Relaxed surfaces of InZr3S6 (R-3)

Miller indices refer to the conventional cell with roughly a = 6.3 Å, c = 22.6 Å. A slab's termination, or an adsorbate's site, needn't be the most stable one. Unless it was free, the lattice is the bulk crystal's, which may come from another functional.

A (0001) slab (4 In, 24 S and 12 Zr atoms), relaxed in r2SCAN+rVV10:
40
Lattice="6.2988 0 0 0 10.9099 0 0 0 30.1916" pbc="T T F"
In 6.287 0.003 7.822
S 4.236 0.017 9.82
S 1.043 1.762 9.816
S 4.173 3.609 9.783
S 1.043 5.475 9.774
S 4.203 7.289 9.784
S 1.018 9.137 9.816
Zr 6.285 3.656 11.19
Zr 3.146 5.458 11.245
Zr 3.153 9.08 11.24
Zr 3.152 1.832 11.324
Zr 6.286 7.262 11.282
Zr 6.288 0.002 11.456
S 2.074 3.656 12.75
S 5.246 1.878 12.818
S 5.242 5.443 12.751
S 2.097 7.269 12.752
S 5.221 9.053 12.821
S 2.135 10.899 12.819
In 0.036 3.721 15.068
In 3.113 9.007 15.124
S 1.014 1.83 17.373
S 4.227 3.676 17.37
S 1.052 5.459 17.44
S 4.206 7.286 17.441
S 1.075 9.072 17.442
S 4.202 10.85 17.374
Zr 3.16 1.817 18.736
Zr 3.162 5.466 18.91
Zr 0.003 7.27 18.947
Zr 6.296 10.896 18.867
Zr 6.295 3.648 18.951
Zr 3.163 9.072 19.002
S 2.106 0.056 20.376
S 5.213 1.801 20.371
S 2.131 3.591 20.375
S 5.245 5.44 20.408
S 2.107 7.253 20.417
S 5.275 9.119 20.409
In 3.161 1.815 22.37

A (0001) slab (2 In, 12 S and 6 Zr atoms), relaxed in r2SCAN+rVV10 with the first 7 atoms held:
20
Lattice="6.2988 0 0 -3.1494 5.4549 0 0 0 27.8886" pbc="T T F"
Zr 0 3.637 11.211
Zr 3.149 1.818 11.298
Zr 0 0 11.385
S -1.051 1.847 12.793
S 2.075 3.621 12.793
S -1.024 5.441 12.793
In 0 3.637 15.096
In 0 0 7.824
S 4.224 0.016 9.767
S 1.051 1.789 9.767
S 4.173 3.65 9.767
S 1.037 1.834 17.421
S -2.079 3.64 17.421
S 1.042 5.436 17.421
Zr 0 0 18.899
Zr 3.149 1.818 18.887
Zr 0 3.637 19
S 2.091 0.022 20.377
S 5.235 1.8 20.377
S 2.123 3.634 20.377
